Relaxed structures: FrHO

The amount of S in FrHO was varied, by putting it in place of one O atom in cells of 36, 24 and 12 atoms. In each cell the atoms and the lattice relaxed.

FrHO (Cmc21), relaxed in HSE06:
{"group": "Cmc2_1", "cell": {"a": 4.501, "b": 12.109, "c": 4.625}, "sites": [["Fr", "4a", 0, 0.1397, 0.4787], ["H", "4a", 0, 0.4561, 0.3911], ["O", "4a", 0, 0.3949, 0.5239]]}

FrHO (Cmc21), relaxed in r2SCAN+D3(BJ):
{"group": "Cmc2_1", "cell": {"a": 4.386, "b": 11.69, "c": 4.563}, "sites": [["Fr", "4a", 0, 0.1392, 0.4935], ["H", "4a", 0, 0.4659, 0.3721], ["O", "4a", 0, 0.4095, 0.5282]]}

S substituting for O in FrHO (Cmc21), 8.33% S, relaxed in HSE06:
36
Lattice="0 0.0043 9.4798 6.8652 6.036 4.7427 -6.8652 6.0317 -4.7371" pbc="T T T"
S -4.577 5.091 -2.406
H -4.577 6.714 -0.321
Fr -2.222 4.311 0.01
O 0.006 7.255 0.096
O -4.577 7.328 0.427
H 0.064 5.47 1.861
H -4.577 5.637 1.863
Fr 2.288 7.603 2.245
Fr -2.181 7.701 2.26
Fr -0.112 1.626 2.421
O 0.113 4.763 2.513
O -4.577 5.039 2.625
H -4.577 6.164 3.74
H 0.033 6.59 4.338
H 4.544 6.59 4.338
O -4.577 6.9 4.455
Fr -2.179 4.328 4.638
Fr 2.288 4.334 4.705
Fr -0.067 10.347 4.752
O -0.038 7.283 5.001
O 4.615 7.283 5.001
H -4.577 6.39 5.308
H 0.029 5.448 6.714
H 4.548 5.448 6.714
Fr -0.107 1.669 6.997
Fr 2.288 7.71 7.064
Fr -2.177 7.662 7.164
O 0.117 4.744 7.365
O 4.46 4.744 7.365
H 0.057 6.5 8.983
H 4.52 6.5 8.983
Fr 2.288 4.265 9.408
Fr -0.109 10.364 9.381
O 4.57 7.259 9.576
H 4.512 5.474 11.341
O 4.464 4.767 11.992

S substituting for O in FrHO (Cmc21), 8.33% S, relaxed in PBEsol:
36
Lattice="0 0.0094 9.1574 6.6852 5.7877 4.5847 -6.6852 5.7783 -4.5726" pbc="T T T"
S -4.457 4.936 -2.256
H -4.457 6.309 -0.364
Fr -2.157 4.149 0.106
O -0.015 6.726 0.166
O -4.457 6.849 0.467
H 0.039 5.416 1.709
H -4.457 5.555 1.722
Fr 2.228 7.265 2.27
Fr -2.105 7.425 2.272
Fr -0.153 1.559 2.356
O 0.064 4.812 2.492
O -4.457 4.941 2.518
H -4.457 5.912 3.534
H 0.027 6.127 4.053
H 4.43 6.127 4.053
O -4.457 6.696 4.313
Fr -2.143 4.135 4.511
Fr 2.228 4.144 4.567
Fr -0.071 9.937 4.691
O -0.01 6.702 4.856
O 4.467 6.702 4.856
H -4.457 6.168 5.182
H 0.029 5.363 6.344
H 4.427 5.363 6.344
Fr -0.124 1.647 6.844
Fr -2.075 7.347 6.94
Fr 2.228 7.322 6.874
O 0.072 4.774 7.138
O 4.385 4.774 7.138
H 0.031 6.08 8.579
H 4.426 6.08 8.579
Fr -0.085 9.923 9.095
Fr 2.228 4.118 9.161
O 4.472 6.735 9.323
H 4.417 5.426 10.867
O 4.393 4.822 11.65

S substituting for O in FrHO (Cmc21), 8.33% S, relaxed in r2SCAN:
36
Lattice="0 0.0062 9.4086 6.755 5.9247 4.7084 -6.755 5.9185 -4.7002" pbc="T T T"
S -4.503 5.02 -2.372
H -4.503 6.523 -0.36
Fr -2.193 4.256 0.083
O -0.009 6.978 0.13
O -4.503 7.095 0.427
H 0.057 5.458 1.785
H -4.503 5.603 1.829
Fr 2.252 7.439 2.305
Fr -2.134 7.579 2.307
Fr -0.134 1.601 2.408
O 0.087 4.814 2.508
O -4.503 5.005 2.599
H -4.503 6.087 3.722
H 0.031 6.368 4.215
H 4.472 6.368 4.215
O -4.503 6.813 4.462
Fr -2.136 4.232 4.621
Fr 2.252 4.255 4.693
Fr -0.059 10.181 4.792
O -0.019 6.987 4.957
O 4.522 6.987 4.957
H -4.503 6.278 5.311
H 0.029 5.425 6.575
H 4.474 5.425 6.575
Fr -0.118 1.66 7.008
Fr -2.118 7.526 7.117
Fr 2.252 7.52 7.056
O 0.09 4.793 7.307
O 4.413 4.793 7.307
H 0.037 6.294 8.859
H 4.466 6.294 8.859
Fr -0.116 10.157 9.329
Fr 2.252 4.21 9.385
O 4.512 6.985 9.539
H 4.447 5.464 11.193
O 4.417 4.821 11.916

S substituting for O in FrHO (Cmc21), 8.33% S, relaxed in r2SCAN+D3(BJ):
36
Lattice="0 0.0042 9.32 6.7108 5.8793 4.6627 -6.7108 5.8751 -4.6572" pbc="T T T"
S -4.474 4.985 -2.342
H -4.474 6.45 -0.364
Fr -0.115 10.071 -0.071
Fr -2.178 4.217 0.098
O -0.006 6.903 0.129
O -4.474 7.021 0.424
H 0.055 5.44 1.756
H -4.474 5.574 1.8
Fr 2.237 7.385 2.301
Fr -2.116 7.529 2.299
Fr -0.126 1.596 2.395
O 0.085 4.802 2.486
O -4.474 4.969 2.568
H -4.474 6.035 3.677
H 0.03 6.295 4.16
H 4.444 6.295 4.16
O -4.474 6.766 4.421
Fr -2.122 4.196 4.586
Fr 2.237 4.219 4.665
Fr -0.059 10.096 4.76
O -0.022 6.914 4.903
O 4.496 6.914 4.903
H -4.474 6.228 5.271
H 0.025 5.407 6.492
H 4.448 5.407 6.492
Fr -0.121 1.653 6.956
Fr 2.237 7.471 7
Fr -2.111 7.475 7.057
O 0.085 4.776 7.225
O 4.389 4.776 7.225
H 0.035 6.227 8.757
H 4.439 6.227 8.757
Fr 2.237 4.177 9.305
O 4.48 6.907 9.449
H 4.418 5.444 11.076
O 4.389 4.806 11.806

S substituting for O in FrHO (Cmc21), 12.5% S, relaxed in HSE06:
24
Lattice="-2.2856 6.0582 4.7883 -2.3148 -6.0486 4.7615 9.227 0.0222 0.0131" pbc="T T T"
H 2.281 0.358 0.628
H 6.948 -0.626 2.067
S 2.262 -0.932 2.4
Fr -0.132 1.637 2.547
Fr 4.741 1.605 2.463
O 6.962 -1.304 2.75
H 4.626 -5.478 4.388
H 6.922 0.436 4.373
H 2.343 0.711 4.374
O -0.019 -5.168 4.545
Fr 2.418 4.37 4.696
Fr -0.055 -1.822 4.779
Fr 4.636 -1.74 4.811
Fr 6.801 4.352 4.783
O -2.268 1.172 4.955
O 4.717 -4.814 5.076
O 2.374 1.394 5.059
H 2.316 -0.584 6.621
H -2.32 -0.414 6.686
Fr 0.092 1.611 7.014
Fr 4.55 1.669 7.103
O 2.268 -1.314 7.248
O -2.335 -0.951 7.489
H -2.315 0.168 8.605

S substituting for O in FrHO (Cmc21), 12.5% S, relaxed in PBEsol:
24
Lattice="-2.2236 5.8471 4.601 -2.2486 -5.8358 4.5741 8.9881 0.019 0.0213" pbc="T T T"
H 2.226 0.354 0.68
H 6.759 -0.46 1.83
S 2.236 -0.9 2.344
Fr -0.151 1.507 2.433
Fr 4.648 1.529 2.37
O 6.781 -1.002 2.656
H 6.737 0.284 4.111
H 2.3 0.519 4.144
O -0.035 -4.915 4.408
Fr 2.34 4.155 4.504
Fr 6.64 4.171 4.59
Fr -0.058 -1.716 4.723
Fr 4.549 -1.639 4.751
O -2.246 0.913 4.841
O 4.569 -4.948 4.871
O 2.35 1.133 4.921
H 2.292 -0.336 6.298
H -2.265 -0.238 6.325
Fr 0.089 1.54 6.853
Fr 4.43 1.681 6.924
O 2.265 -0.998 7.034
O -2.276 -0.791 7.157
H -2.263 0.191 8.213
H 2.288 0.342 8.659

S substituting for O in FrHO (Cmc21), 12.5% S, relaxed in r2SCAN:
24
Lattice="-2.2596 5.9804 4.7333 -2.2745 -5.9603 4.6999 9.0897 0.0115 0.0108" pbc="T T T"
H 2.245 0.334 0.681
H 6.838 -0.526 1.928
S 2.246 -0.942 2.386
Fr 4.684 1.574 2.426
Fr -0.145 1.585 2.516
O 6.863 -1.121 2.691
H 6.808 0.359 4.263
H 2.313 0.598 4.278
O -0.027 -5.073 4.544
Fr 2.392 4.272 4.641
Fr 6.681 4.261 4.712
Fr -0.072 -1.75 4.802
Fr 4.592 -1.681 4.836
O -2.269 1.039 4.935
O 4.63 -4.893 4.968
O 2.36 1.25 4.999
H 2.294 -0.455 6.465
H -2.295 -0.342 6.587
Fr 0.092 1.569 7.008
Fr 4.471 1.681 7.073
O 2.26 -1.136 7.155
O -2.306 -0.895 7.386
H -2.291 0.2 8.53
H 2.309 0.486 8.947

S substituting for O in FrHO (Cmc21), 12.5% S, relaxed in r2SCAN+D3(BJ):
24
Lattice="-2.2459 5.9341 4.6871 -2.2604 -5.9161 4.6568 9.0343 0.0111 0.0109" pbc="T T T"
H 2.232 0.326 0.687
H 6.798 -0.497 1.893
S 2.231 -0.932 2.367
Fr 4.65 1.573 2.409
Fr -0.14 1.591 2.5
O 6.817 -1.104 2.649
H 6.766 0.338 4.21
H 2.299 0.575 4.23
O -0.026 -5.034 4.505
Fr 2.381 4.236 4.607
Fr 6.639 4.225 4.677
Fr -0.077 -1.751 4.772
Fr 4.57 -1.682 4.799
O 4.597 -4.873 4.916
O -2.257 1.012 4.89
O 2.344 1.224 4.955
H 2.286 -0.421 6.398
H -2.281 -0.331 6.508
Fr 0.086 1.557 6.955
Fr 4.449 1.673 7.019
O 2.254 -1.099 7.092
O -2.292 -0.891 7.305
H -2.278 0.191 8.442
H 2.294 0.455 8.85

S substituting for O in FrHO (Cmc21), 25% S, relaxed in HSE06:
12
Lattice="2.434 -5.8532 -0.021 4.7404 -0.0311 5.0996 -4.8087 0.0426 5.1699" pbc="T T T"
Fr 2.254 -4.36 2.499
S 2.435 -0.828 2.509
O -2.393 -1.047 3.196
H 0.03 -5.752 4.23
H 4.734 -5.299 4.877
O 0.018 -4.994 4.923
Fr 4.741 -1.828 5.056
Fr 0.114 -1.591 5.192
H 0.027 -5.466 5.798
O 4.587 -4.921 5.755
H 2.312 -0.625 7.444
Fr 2.558 -4.232 7.777

S substituting for O in FrHO (Cmc21), 25% S, relaxed in PBEsol:
12
Lattice="2.3718 -5.7313 0.0035 4.6543 -0.0365 4.8249 -4.7417 -0.002 4.9103" pbc="T T T"
Fr 2.212 -4.258 2.472
S 2.386 -0.792 2.457
O -2.413 -0.976 2.936
H -0.015 -5.698 3.942
H 4.654 -5.327 4.592
O -0.001 -4.897 4.688
Fr 4.667 -1.796 4.86
Fr 0.071 -1.64 4.987
O 4.533 -4.955 5.501
H -0.002 -5.382 5.582
H 2.244 -0.494 6.91
Fr 2.459 -4.145 7.397

S substituting for O in FrHO (Cmc21), 25% S, relaxed in r2SCAN:
12
Lattice="2.3852 -5.8453 0.0009 4.693 -0.0299 4.988 -4.7601 0.0037 5.0559" pbc="T T T"
Fr 2.219 -4.358 2.519
S 2.405 -0.833 2.47
O -2.404 -1.038 3.058
H 0.002 -5.769 4.144
H 4.674 -5.338 4.736
O 0.012 -5.013 4.852
Fr 4.674 -1.815 5
Fr 0.117 -1.655 5.127
O 4.544 -4.954 5.619
H 0.013 -5.504 5.728
H 2.283 -0.573 7.21
Fr 2.495 -4.236 7.638

S substituting for O in FrHO (Cmc21), 25% S, relaxed in r2SCAN+D3(BJ):
12
Lattice="2.363 -5.8249 0.0126 4.6585 -0.0361 4.9093 -4.7185 -0.0074 4.9699" pbc="T T T"
S 2.386 -0.839 2.445
Fr 2.211 -4.338 2.499
O -2.39 -1.033 2.978
H 0.005 -5.762 4.075
H 4.636 -5.34 4.647
O 0.025 -5.005 4.787
Fr 4.626 -1.821 4.949
Fr 0.126 -1.679 5.062
O 4.511 -4.943 5.526
H 0.022 -5.5 5.662
H 2.264 -0.555 7.061
Fr 2.461 -4.224 7.544
